Relaxed structures from a DFT study of a C dangling bond (backed by three Si, a C adatom over a second-layer C) near the interface of SiO2 on the polar faces of 4H-SiC

They can include metastable forms and reference structures, such as a clean host or a free molecule. Learned potentials proposed many of the starting structures, and made any amorphous part.

A periodic cell (C91H7O63Si120, charge -1), relaxed in r2SCAN:
281
Lattice="11.0972 0 0 -0.4268 11.089 0 -0.8096 0.6209 25.9901" pbc="T T T"
C 4.061 4.631 0.499
C 4.934 1.63 0.639
C 3.171 7.621 0.62
C 7.962 1.037 0.727
C 1.887 2.378 0.75
C 0.972 5.297 0.719
C 6.158 6.859 0.692
C 8.275 9.024 0.69
C 2.319 10.556 0.749
C 10.852 0.108 0.752
C 10.015 3.047 0.775
C 7.034 3.885 0.768
C 9.184 6.063 0.805
C 0.184 8.285 0.793
C 5.305 9.812 0.773
Si 3.627 2.893 1.228
Si 2.754 5.849 1.165
Si 6.597 2.171 1.341
Si 5.739 5.125 1.288
Si 7.854 7.318 1.344
Si 4.878 8.081 1.326
Si 1.896 8.814 1.336
Si 7.034 10.317 1.263
Si 1.46 0.657 1.371
Si 0.607 3.575 1.376
Si 8.739 4.313 1.382
Si -0.225 6.581 1.428
Si 9.983 9.496 1.368
Si 4.035 11.038 1.354
Si 9.634 1.361 1.486
C 2.752 5.838 3.118
C 6.596 2.146 3.226
C 3.621 2.893 3.154
C 5.729 5.107 3.187
C 7.876 7.315 3.225
C 4.879 8.067 3.208
C 1.906 8.801 3.223
C 10.001 9.517 3.248
C 7.035 10.307 3.182
C 4.036 11.031 3.232
C 1.469 0.664 3.25
C 9.603 1.383 3.32
C 0.62 3.604 3.253
C 8.737 4.352 3.253
C -0.22 6.567 3.28
Si 5.311 3.382 3.838
Si 2.342 4.121 3.817
Si 7.439 5.59 3.85
Si 4.45 6.336 3.82
Si 1.498 7.067 3.847
Si 6.593 8.567 3.832
Si 6.172 0.424 3.856
Si 3.186 1.173 3.852
Si 0.211 1.891 3.915
Si 8.3 2.628 3.885
Si 10.447 4.839 3.887
Si 9.583 7.8 3.883
Si 3.608 9.302 3.861
Si 0.62 10.022 3.875
Si 8.727 10.746 3.893
C 6.171 0.412 5.746
C 5.315 3.376 5.737
C 2.345 4.121 5.726
C 7.443 5.591 5.738
C 4.455 6.339 5.721
C 1.495 7.069 5.74
C 6.591 8.561 5.729
C 3.186 1.168 5.752
C 0.202 1.893 5.787
C 8.299 2.627 5.762
C 10.444 4.845 5.762
C 9.586 7.803 5.763
C 3.609 9.299 5.753
C 0.623 10.025 5.767
C 8.726 10.75 5.771
Si 1.483 0.664 6.403
Si 9.58 1.391 6.387
Si 6.588 2.133 6.378
Si 3.615 2.889 6.386
Si 0.641 3.625 6.381
Si 8.729 4.357 6.373
Si 5.731 5.107 6.362
Si 2.764 5.84 6.383
Si -0.215 6.574 6.372
Si 7.866 7.323 6.364
Si 4.886 8.062 6.372
Si 1.909 8.793 6.39
Si 10.011 9.527 6.399
Si 7.017 10.274 6.396
Si 4.039 11.022 6.39
C 8.732 4.355 8.244
C 5.728 5.109 8.24
C -0.21 6.579 8.243
C 7.863 7.33 8.235
C 1.481 0.667 8.287
C 9.578 1.388 8.254
C 6.583 2.123 8.255
C 3.615 2.883 8.281
C 0.646 3.626 8.254
C 2.761 5.839 8.277
C 4.889 8.061 8.264
C 1.909 8.794 8.276
C 10.013 9.532 8.279
C 7.016 10.277 8.284
C 4.037 11.018 8.283
Si 6.993 3.855 8.844
Si 9.164 6.113 8.833
Si 7.876 0.916 8.923
Si 4.885 1.65 8.945
Si 1.911 2.399 8.93
Si 10.042 3.103 8.856
Si 4.037 4.606 8.924
Si 1.054 5.344 8.918
Si 6.167 6.827 8.897
Si 3.19 7.563 8.922
Si 0.198 8.297 8.908
Si 8.298 9.042 8.912
Si 5.311 9.781 8.927
Si 2.333 10.52 8.919
Si -0.663 11.264 8.914
C 10.055 3.091 10.709
C 6.982 3.845 10.687
C 9.164 6.121 10.674
C 7.879 0.92 10.827
C 1.909 2.407 10.829
C 4.041 4.607 10.826
C 1.053 5.341 10.822
C 6.168 6.827 10.791
C 3.195 7.565 10.824
C 0.195 8.292 10.793
C 8.296 9.041 10.801
C 5.311 9.78 10.827
C 2.329 10.521 10.803
C -0.667 11.272 10.799
C 4.883 1.648 10.867
Si 8.733 4.354 11.103
Si 1.472 0.674 11.416
Si 5.777 5.088 11.412
Si -0.259 6.555 11.419
Si 7.884 7.292 11.413
Si 1.896 8.796 11.428
Si 10.015 9.54 11.408
Si 9.587 1.427 11.47
Si 6.611 2.163 11.47
Si 3.603 2.898 11.508
Si 0.602 3.622 11.473
Si 2.765 5.839 11.465
Si 4.904 8.056 11.475
Si 7.023 10.278 11.452
Si 4.024 10.996 11.486
C 8.74 4.338 12.818
C 1.479 0.673 13.27
C 5.819 5.076 13.282
C -0.286 6.528 13.309
C 7.902 7.265 13.3
C 1.879 8.793 13.301
C 10.017 9.555 13.274
C 7.021 10.278 13.337
C 9.587 1.449 13.427
C 6.622 2.173 13.389
C 0.567 3.624 13.409
C 2.784 5.855 13.367
C 4.921 8.05 13.415
C 4.021 10.976 13.404
C 3.585 2.916 13.465
Si 8.371 2.913 13.935
Si 10.159 4.772 13.913
Si 7.67 5.402 13.87
Si 4.561 6.287 13.935
Si 1.414 7.065 13.903
Si 9.596 7.806 13.865
Si 0.616 10.043 13.893
Si 8.733 10.784 13.936
Si 6.171 0.434 13.971
Si 3.164 1.145 13.966
Si 0.222 1.879 13.992
Si 5.355 3.41 13.974
Si 2.243 4.188 14.044
Si 6.67 8.52 13.974
Si 3.558 9.212 14.038
C 8.736 4.373 15.309
H 1.266 7.147 15.351
O 9.546 7.965 15.495
O 0.669 10.214 15.542
O 6.038 0.436 15.589
O 2.961 1.02 15.599
O 5.489 3.613 15.611
O 4.791 6.161 15.569
O 6.986 8.573 15.612
O 8.731 10.529 15.57
O 0.439 1.669 15.652
O 2.003 4.474 15.665
O 3.325 8.944 15.659
Si 8.486 9.017 16.139
Si 1.527 0.552 16.222
Si 5.197 4.91 16.535
Si 6.196 0.762 17.149
H 10.376 1.871 17.056
Si 2.401 5.128 17.099
O 2.438 6.747 17.105
Si 3.072 8.242 17.114
O 7.41 1.797 17.333
O 3.88 4.566 17.422
O 6.254 5.301 17.688
O 8.744 8.981 17.712
O 4.855 1.466 17.756
O 4.53 8.177 17.797
O 1.222 11.511 17.827
O 10.005 1.586 17.903
O 6.046 10.418 17.873
O 2.084 9.106 18.071
O 1.501 4.588 18.334
Si 8.592 2.181 18.363
O 8.684 3.775 18.614
Si 5.562 9.075 18.638
O 8.943 6.513 18.738
Si 8.378 8.013 18.948
Si 1.472 10.332 18.934
O 6.766 8.086 19.058
Si 4.542 2.229 19.153
O 2.975 2.6 19.303
Si 5.861 5.057 19.274
O 5.471 3.496 19.443
Si 8.674 5.107 19.508
O 0.057 10.028 19.648
O 8.184 1.409 19.746
Si 1.866 3.71 19.655
H 4.798 5.937 19.753
O 4.834 9.554 19.989
O 0.5 3.025 20.198
O 7.197 5.277 20.166
O 2.492 10.677 20.172
O 4.96 1.17 20.299
O 9.02 8.636 20.287
O 9.78 4.92 20.677
Si 4.046 10.772 20.669
Si 10.087 9.717 20.819
O 2.423 4.652 20.888
Si 8.668 1.178 21.257
Si -0.547 3.635 21.29
O 9.28 11.019 21.344
O 9.486 2.508 21.718
O 1.053 6.708 21.755
O -0.229 9.036 22.071
O 7.346 0.933 22.194
Si 1.639 5.251 22.178
O 4.508 10.674 22.225
O 0.391 4.231 22.503
Si 0.192 7.648 22.751
Si 5.623 11.526 23.052
O 9.963 6.808 23.201
O 2.522 5.513 23.514
O 5.228 1.573 23.831
O 1.137 7.923 24.046
O 8.833 4.462 24.095
O 4.105 3.7 24.218
O 9.77 2.032 24.309
O 5.078 5.987 24.306
O 3.935 8.178 24.263
O 6.676 8.244 24.273
O 2.391 10.114 24.33
O 8.711 10.373 24.327
O 6.163 10.653 24.291
O 0.002 11.235 24.326
O 2.625 1.58 24.36
Si 9.592 5.88 24.464
Si 3.675 5.175 24.603
Si 4.078 2.203 24.744
Si 5.32 7.51 24.814
Si 2.44 8.559 24.761
Si 7.315 9.671 24.826
Si 1.502 11.317 24.898
Si 9.634 11.625 24.877
Si 8.802 3.122 25.037
O 7.45 2.139 25.318
O -0.092 5.664 25.278
O 8.549 6.764 25.347
H 0.996 3.011 25.645
H 6.255 4.494 25.664
H -0.645 8.858 25.688
H 4.464 10.444 25.67

A periodic cell (C91H7O63Si120, charge -1), relaxed in r2SCAN:
281
Lattice="11.0972 0 0 -0.4268 11.089 0 -0.8096 0.6209 25.9901" pbc="T T T"
C 4.058 4.636 0.499
C 4.932 1.634 0.638
C 3.168 7.627 0.622
C 7.959 1.044 0.733
C 0.97 5.302 0.724
C 6.156 6.863 0.695
C 8.273 9.029 0.695
C 10.848 0.112 0.757
C 1.885 2.384 0.753
C 10.012 3.054 0.778
C 7.032 3.892 0.771
C 9.181 6.067 0.807
C 0.181 8.289 0.796
C 5.303 9.816 0.777
C 2.316 10.562 0.751
Si 3.626 2.899 1.232
Si 2.753 5.854 1.17
Si 6.593 2.178 1.346
Si 5.736 5.129 1.294
Si 7.852 7.322 1.349
Si 4.876 8.085 1.332
Si 1.893 8.82 1.338
Si 7.031 10.322 1.271
Si 1.457 0.663 1.376
Si 0.603 3.579 1.381
Si 8.735 4.319 1.386
Si -0.229 6.586 1.432
Si 9.981 9.5 1.375
Si 4.032 11.044 1.356
Si 9.632 1.367 1.492
C 2.749 5.842 3.123
C 6.592 2.152 3.23
C 3.617 2.899 3.159
C 5.727 5.111 3.192
C 7.874 7.318 3.23
C 4.877 8.071 3.213
C 1.903 8.804 3.224
C 7.032 10.311 3.189
C 4.034 11.037 3.234
C 1.466 0.668 3.254
C 9.6 1.39 3.325
C 0.615 3.609 3.257
C 8.733 4.356 3.258
C -0.225 6.572 3.284
C 9.996 9.522 3.255
Si 5.308 3.387 3.84
Si 2.335 4.124 3.822
Si 4.448 6.339 3.824
Si 6.59 8.569 3.837
Si 6.171 0.43 3.861
Si 3.182 1.178 3.851
Si 0.207 1.896 3.918
Si 8.296 2.632 3.891
Si 10.443 4.844 3.892
Si 7.435 5.595 3.856
Si 1.493 7.07 3.851
Si 9.579 7.803 3.886
Si 3.606 9.306 3.86
Si 0.617 10.026 3.874
Si 8.724 10.755 3.898
C 5.312 3.38 5.742
C 2.336 4.122 5.734
C 7.441 5.593 5.747
C 4.453 6.337 5.73
C 1.487 7.07 5.745
C 6.591 8.562 5.738
C 6.169 0.42 5.752
C 3.183 1.17 5.751
C 0.197 1.897 5.792
C 8.295 2.632 5.771
C 10.438 4.847 5.771
C 9.582 7.804 5.768
C 3.607 9.299 5.75
C 0.62 10.027 5.766
C 8.723 10.758 5.778
Si 1.48 0.667 6.398
Si 9.577 1.4 6.398
Si 6.586 2.141 6.389
Si 3.61 2.891 6.383
Si 0.632 3.627 6.393
Si 8.725 4.36 6.381
Si 5.732 5.106 6.373
Si 2.758 5.842 6.381
Si -0.223 6.574 6.382
Si 7.865 7.322 6.375
Si 4.884 8.064 6.372
Si 1.907 8.795 6.383
Si 10.008 9.531 6.394
Si 7.013 10.279 6.395
Si 4.036 11.023 6.384
C 1.48 0.669 8.282
C 9.577 1.404 8.275
C 6.583 2.137 8.277
C 3.61 2.887 8.276
C 0.631 3.627 8.276
C 8.728 4.359 8.259
C 5.733 5.106 8.261
C 2.756 5.842 8.275
C -0.223 6.579 8.262
C 7.867 7.326 8.255
C 4.886 8.064 8.264
C 1.907 8.796 8.27
C 10.009 9.538 8.271
C 7.012 10.282 8.282
C 4.035 11.02 8.276
Si 7.873 0.919 8.926
Si 4.877 1.651 8.937
Si 1.909 2.4 8.922
Si 10.019 3.127 8.899
Si 7.012 3.865 8.885
Si 4.029 4.609 8.916
Si 1.051 5.347 8.92
Si 9.155 6.094 8.873
Si 6.162 6.833 8.899
Si 3.187 7.566 8.915
Si 0.197 8.307 8.898
Si 8.296 9.052 8.901
Si 5.308 9.785 8.919
Si 2.331 10.524 8.911
Si -0.662 11.266 8.904
C 9.151 6.091 10.741
C 7.878 0.927 10.833
C 4.874 1.645 10.849
C 1.911 2.407 10.815
C 10.021 3.127 10.784
C 7.016 3.862 10.757
C 4.028 4.611 10.811
C 1.048 5.345 10.825
C 6.164 6.834 10.793
C 3.191 7.569 10.821
C 0.197 8.304 10.775
C 8.296 9.059 10.784
C 5.309 9.786 10.824
C 2.328 10.524 10.798
C -0.662 11.272 10.782
Si 8.726 4.364 11.317
Si 1.472 0.676 11.404
Si 5.758 5.088 11.398
Si -0.262 6.577 11.401
Si 7.888 7.315 11.394
Si 1.894 8.801 11.416
Si 10.015 9.544 11.39
Si 7.021 10.285 11.439
Si 9.601 1.424 11.458
Si 6.59 2.167 11.459
Si 3.605 2.899 11.491
Si 0.607 3.614 11.466
Si 2.759 5.843 11.451
Si 4.899 8.062 11.466
Si 4.018 10.999 11.472
C 8.729 4.337 13.106
C 1.486 0.668 13.263
C 5.768 5.076 13.258
C -0.275 6.57 13.281
C 7.904 7.318 13.267
C 1.88 8.795 13.295
C 10.022 9.562 13.262
C 7.019 10.286 13.333
C 9.615 1.42 13.396
C 6.579 2.157 13.368
C 0.6 3.603 13.394
C 2.77 5.857 13.361
C 4.915 8.055 13.413
C 4.015 10.972 13.398
C 3.583 2.911 13.454
Si 9.598 7.828 13.834
Si 5.335 3.407 13.948
Si 10.386 4.852 13.919
Si 7.48 5.588 13.875
Si 4.527 6.301 13.931
Si 1.42 7.08 13.905
Si 0.62 10.043 13.885
Si 8.738 10.768 13.929
Si 6.154 0.418 13.968
Si 3.164 1.142 13.957
Si 0.237 1.862 13.976
Si 8.306 2.663 13.975
Si 2.269 4.181 14.045
Si 6.656 8.541 13.974
Si 3.553 9.214 14.032
C 8.715 4.39 14.786
H 1.249 7.137 15.352
O 9.537 7.951 15.473
O 0.676 10.208 15.536
O 6.029 0.418 15.587
O 2.96 1.024 15.593
O 0.429 1.654 15.648
O 5.493 3.618 15.589
O 4.73 6.154 15.566
O 6.985 8.584 15.609
O 8.747 10.523 15.564
O 2.052 4.442 15.671
O 3.324 8.935 15.655
Si 8.493 9.012 16.129
Si 1.532 0.546 16.216
Si 5.19 4.911 16.514
Si 6.202 0.741 17.142
H 10.374 1.733 17.053
Si 2.419 5.117 17.103
O 2.435 6.736 17.109
Si 3.075 8.232 17.11
O 7.414 1.786 17.324
O 3.902 4.571 17.443
O 6.286 5.284 17.639
O 4.86 1.44 17.747
O 8.761 8.97 17.699
O 4.537 8.168 17.791
O 1.228 11.504 17.821
O 9.995 1.515 17.919
O 6.069 10.402 17.87
O 2.089 9.097 18.067
O 1.509 4.564 18.327
Si 8.598 2.161 18.355
O 8.736 3.78 18.474
Si 5.577 9.057 18.633
O 8.966 6.492 18.685
Si 8.397 7.992 18.927
Si 1.483 10.326 18.931
O 6.784 8.062 19.038
Si 4.564 2.21 19.145
Si 5.895 5.031 19.231
O 3.003 2.596 19.304
O 5.508 3.473 19.402
Si 8.715 5.076 19.443
O 0.07 10.022 19.648
Si 1.887 3.698 19.656
H 4.849 5.922 19.723
O 8.166 1.475 19.764
O 4.856 9.54 19.985
O 7.244 5.225 20.109
O 0.535 2.986 20.2
O 2.513 10.669 20.159
O 4.986 1.156 20.289
O 9.048 8.594 20.267
O 9.811 4.865 20.61
Si 4.066 10.759 20.666
Si 10.09 9.7 20.808
O 2.43 4.659 20.877
Si 8.666 1.179 21.264
Si -0.517 3.606 21.282
O 9.249 10.995 21.297
O 9.522 2.483 21.727
O 1.051 6.711 21.749
O -0.237 9.036 22.072
O 7.347 0.938 22.197
Si 1.647 5.258 22.171
O 4.521 10.666 22.22
O 0.401 4.231 22.487
Si 0.191 7.647 22.754
Si 5.622 11.529 23.059
O 9.964 6.801 23.198
O 2.527 5.517 23.506
O 5.217 1.577 23.82
O 1.14 7.924 24.043
O 8.835 4.465 24.094
O 4.103 3.704 24.216
O 9.763 2.036 24.314
O 5.076 5.994 24.305
O 3.933 8.185 24.265
O 6.672 8.253 24.274
O 2.385 10.119 24.328
O 8.707 10.379 24.327
O 6.163 10.661 24.297
O -0.002 11.244 24.327
O 2.621 1.586 24.358
Si 9.59 5.882 24.469
Si 3.675 5.18 24.607
Si 4.074 2.208 24.747
Si 5.318 7.516 24.82
Si 2.439 8.565 24.767
Si 7.314 9.676 24.834
Si 1.498 11.323 24.901
Si 9.631 11.63 24.886
Si 8.796 3.127 25.044
O 7.442 2.147 25.321
O -0.093 5.672 25.281
O 8.546 6.77 25.346
H 0.994 3.018 25.648
H 6.254 4.5 25.667
H -0.65 8.863 25.691
H 4.463 10.447 25.675

A periodic cell (C91H7O63Si120, net moment 1 μB), relaxed in r2SCAN:
281
Lattice="11.0972 0 0 -0.4268 11.089 0 -0.8096 0.6209 25.9901" pbc="T T T"
C 4.059 4.634 0.501
C 4.931 1.633 0.642
C 3.169 7.624 0.623
C 7.96 1.04 0.731
C 0.97 5.3 0.723
C 6.156 6.862 0.695
C 8.274 9.026 0.696
C 10.85 0.11 0.757
C 1.885 2.381 0.754
C 10.012 3.05 0.78
C 7.032 3.889 0.772
C 9.182 6.066 0.809
C 0.182 8.288 0.797
C 5.303 9.815 0.777
C 2.316 10.559 0.752
Si 3.625 2.897 1.228
Si 2.753 5.852 1.165
Si 6.595 2.174 1.343
Si 5.737 5.128 1.289
Si 7.852 7.32 1.346
Si 4.876 8.084 1.327
Si 1.894 8.817 1.337
Si 7.032 10.32 1.264
Si 1.458 0.66 1.373
Si 0.604 3.577 1.377
Si 8.737 4.316 1.384
Si -0.227 6.584 1.43
Si 9.982 9.498 1.37
Si 4.032 11.041 1.356
Si 9.632 1.363 1.489
C 2.75 5.841 3.122
C 6.593 2.149 3.231
C 3.619 2.897 3.158
C 5.727 5.11 3.191
C 7.875 7.317 3.23
C 4.877 8.07 3.213
C 1.904 8.803 3.227
C 7.033 10.31 3.187
C 4.034 11.034 3.236
C 1.467 0.667 3.255
C 9.601 1.386 3.325
C 0.618 3.607 3.258
C 8.734 4.355 3.258
C -0.222 6.57 3.284
C 9.999 9.519 3.254
Si 5.309 3.385 3.838
Si 2.339 4.124 3.817
Si 4.448 6.339 3.82
Si 1.496 7.07 3.847
Si 6.591 8.569 3.832
Si 6.17 0.427 3.856
Si 3.184 1.177 3.851
Si 0.209 1.894 3.916
Si 8.297 2.631 3.886
Si 10.444 4.842 3.888
Si 7.437 5.593 3.851
Si 9.581 7.803 3.884
Si 3.606 9.305 3.86
Si 0.618 10.025 3.875
Si 8.725 10.749 3.894
C 5.312 3.379 5.741
C 2.342 4.124 5.731
C 7.441 5.594 5.744
C 4.453 6.341 5.726
C 1.492 7.072 5.745
C 6.59 8.564 5.734
C 6.169 0.416 5.751
C 3.183 1.171 5.756
C 0.2 1.896 5.792
C 8.296 2.63 5.768
C 10.442 4.848 5.768
C 9.584 7.806 5.768
C 3.607 9.302 5.756
C 0.621 10.028 5.771
C 8.723 10.754 5.776
Si 1.481 0.667 6.401
Si 9.578 1.395 6.386
Si 6.585 2.137 6.377
Si 3.612 2.891 6.384
Si 0.638 3.627 6.381
Si 8.727 4.36 6.373
Si 5.729 5.109 6.361
Si 2.762 5.842 6.38
Si -0.218 6.577 6.372
Si 7.864 7.326 6.363
Si 4.884 8.065 6.369
Si 1.907 8.797 6.387
Si 10.01 9.53 6.397
Si 7.014 10.277 6.394
Si 4.036 11.025 6.388
C 5.727 5.111 8.247
C 7.862 7.332 8.242
C 1.479 0.67 8.291
C 9.577 1.393 8.261
C 6.581 2.128 8.263
C 3.613 2.886 8.285
C 0.642 3.628 8.262
C 8.73 4.358 8.253
C 2.759 5.842 8.28
C -0.214 6.581 8.25
C 4.886 8.064 8.266
C 1.906 8.797 8.279
C 10.011 9.536 8.282
C 7.014 10.28 8.287
C 4.034 11.021 8.286
Si 6.994 3.859 8.846
Si 9.161 6.113 8.836
Si 7.873 0.918 8.918
Si 4.881 1.652 8.94
Si 1.909 2.401 8.926
Si 10.037 3.108 8.859
Si 4.033 4.608 8.92
Si 1.052 5.347 8.914
Si 6.163 6.832 8.892
Si 3.188 7.566 8.918
Si 0.197 8.302 8.904
Si 8.296 9.046 8.906
Si 5.308 9.784 8.923
Si 2.331 10.523 8.917
Si -0.664 11.266 8.91
C 10.047 3.099 10.725
C 6.987 3.85 10.702
C 9.16 6.117 10.69
C 7.877 0.922 10.83
C 1.907 2.409 10.833
C 4.036 4.609 10.828
C 1.051 5.344 10.825
C 6.165 6.83 10.791
C 3.192 7.568 10.826
C 0.193 8.296 10.795
C 8.295 9.046 10.802
C 5.308 9.784 10.829
C 2.326 10.524 10.806
C -0.668 11.274 10.803
C 4.878 1.65 10.87
Si 8.73 4.356 11.128
Si 1.472 0.675 11.416
Si 5.768 5.094 11.398
Si -0.257 6.563 11.407
Si 7.879 7.302 11.398
Si 1.896 8.8 11.427
Si 10.013 9.543 11.405
Si 7.018 10.279 11.448
Si 9.586 1.423 11.459
Si 6.603 2.161 11.458
Si 3.6 2.901 11.506
Si 0.606 3.622 11.463
Si 2.764 5.845 11.463
Si 4.899 8.061 11.471
Si 4.02 10.998 11.484
C 8.737 4.338 12.867
C 1.475 0.677 13.273
C 5.808 5.081 13.278
C -0.283 6.537 13.309
C 7.897 7.276 13.296
C 1.877 8.797 13.302
C 10.015 9.557 13.275
C 7.018 10.28 13.337
C 9.585 1.446 13.436
C 6.614 2.171 13.391
C 0.57 3.624 13.415
C 2.781 5.859 13.37
C 4.916 8.055 13.416
C 4.016 10.979 13.406
C 3.583 2.919 13.469
Si 7.615 5.455 13.812
Si 8.347 2.849 13.893
Si 10.221 4.798 13.864
Si 4.55 6.3 13.937
Si 1.422 7.075 13.909
Si 9.594 7.816 13.865
Si 0.616 10.046 13.898
Si 8.728 10.774 13.941
Si 6.163 0.424 13.975
Si 3.162 1.146 13.972
Si 0.226 1.873 14.003
Si 5.346 3.411 13.976
Si 6.658 8.53 13.978
Si 3.554 9.216 14.044
Si 2.25 4.194 14.054
C 8.717 4.396 15.109
H 1.259 7.149 15.356
O 9.536 7.954 15.495
O 0.668 10.215 15.544
O 6.046 0.429 15.59
O 2.959 1.025 15.603
O 5.507 3.623 15.606
O 4.79 6.163 15.565
O 6.985 8.569 15.61
O 8.731 10.524 15.573
O 0.434 1.665 15.662
O 1.991 4.479 15.669
O 3.323 8.941 15.661
Si 8.483 9.014 16.147
Si 1.532 0.548 16.234
Si 5.187 4.913 16.536
H 10.401 1.78 17.099
Si 2.396 5.129 17.11
O 2.438 6.746 17.105
Si 3.075 8.243 17.122
Si 6.214 0.747 17.152
O 7.439 1.782 17.311
O 3.877 4.564 17.418
O 6.268 5.29 17.668
O 8.749 8.973 17.715
O 4.877 1.455 17.753
O 4.538 8.174 17.793
O 1.226 11.508 17.834
O 10.008 1.531 17.947
O 6.071 10.404 17.872
O 2.087 9.106 18.073
O 1.497 4.576 18.336
Si 8.6 2.165 18.372
O 8.72 3.781 18.507
Si 5.573 9.064 18.643
O 8.955 6.496 18.699
Si 8.388 7.994 18.947
Si 1.476 10.327 18.947
O 6.775 8.066 19.053
Si 4.556 2.216 19.153
O 2.993 2.601 19.292
Si 5.887 5.041 19.263
O 5.492 3.483 19.42
Si 8.707 5.082 19.467
Si 1.88 3.701 19.662
H 4.834 5.93 19.745
O 0.059 10.02 19.65
O 8.154 1.46 19.767
O 4.844 9.549 19.987
O 7.237 5.236 20.136
O 0.527 2.991 20.205
O 2.5 10.67 20.176
O 4.97 1.161 20.298
O 9.039 8.599 20.284
O 9.809 4.877 20.628
Si 4.054 10.764 20.677
Si 10.085 9.704 20.819
O 2.429 4.656 20.883
Si 8.661 1.178 21.269
Si -0.523 3.61 21.29
O 9.252 11.002 21.309
O 9.509 2.49 21.725
O 1.051 6.71 21.753
O -0.234 9.038 22.078
O 7.345 0.936 22.205
Si 1.644 5.256 22.176
O 4.516 10.667 22.229
O 0.4 4.23 22.496
Si 0.191 7.647 22.756
Si 5.621 11.526 23.065
O 9.963 6.803 23.2
O 2.526 5.517 23.511
O 5.22 1.573 23.831
O 1.137 7.923 24.048
O 8.831 4.464 24.098
O 4.104 3.702 24.22
O 9.766 2.034 24.314
O 5.079 5.99 24.309
O 3.934 8.181 24.266
O 6.676 8.247 24.276
O 2.389 10.118 24.332
O 8.709 10.375 24.329
O 6.162 10.656 24.304
O -0.001 11.238 24.329
O 2.619 1.585 24.364
Si 9.59 5.881 24.468
Si 3.676 5.179 24.604
Si 4.073 2.206 24.747
Si 5.32 7.513 24.817
Si 2.44 8.562 24.763
Si 7.315 9.672 24.832
Si 1.499 11.32 24.9
Si 9.632 11.627 24.882
Si 8.798 3.124 25.041
O 7.445 2.142 25.322
O -0.094 5.665 25.282
O 8.549 6.767 25.351
H 0.993 3.013 25.649
H 6.253 4.497 25.668
H -0.647 8.861 25.692
H 4.461 10.446 25.675
